Relaxed structures: PdSn3 with Pb on 12 of 24 Sn sites

The cell and atoms relaxed within their starting symmetry. The learned potential PET-MAD chose the sites of any additives.

The crystal (Pb12Pd8Sn12), relaxed in r2SCAN:
{"group": "P-1", "cell": {"a": 9.315, "b": 9.348, "c": 9.654, "alpha": 104.06, "beta": 104.0, "gamma": 90.35}, "sites": [["Pb", "2i", 0.0153, 0.337, 0.3333], ["Pb", "2i", 0.1605, 0.8318, 0.3321], ["Pb", "2i", 0.1645, 0.988, 0.672], ["Pb", "2i", 0.17, 0.3448, 0.6729], ["Pb", "2i", 0.3492, 0.6628, 0.6536], ["Pb", "2i", 0.4852, 0.1645, 0.656], ["Pd", "2i", 0.0466, 0.5364, 0.1548], ["Pd", "2i", 0.0476, 0.0424, 0.1554], ["Pd", "2i", 0.4674, 0.9574, 0.8437], ["Pd", "2i", 0.468, 0.4645, 0.8436], ["Sn", "2i", 0.0907, 0.249, 0.9941], ["Sn", "2i", 0.2491, 0.9071, 0.9959], ["Sn", "2i", 0.2499, 0.5906, 0.9957], ["Sn", "2i", 0.3299, 0.1575, 0.3185], ["Sn", "2i", 0.3306, 0.5015, 0.317], ["Sn", "2i", 0.4097, 0.2474, 0.9934]]}
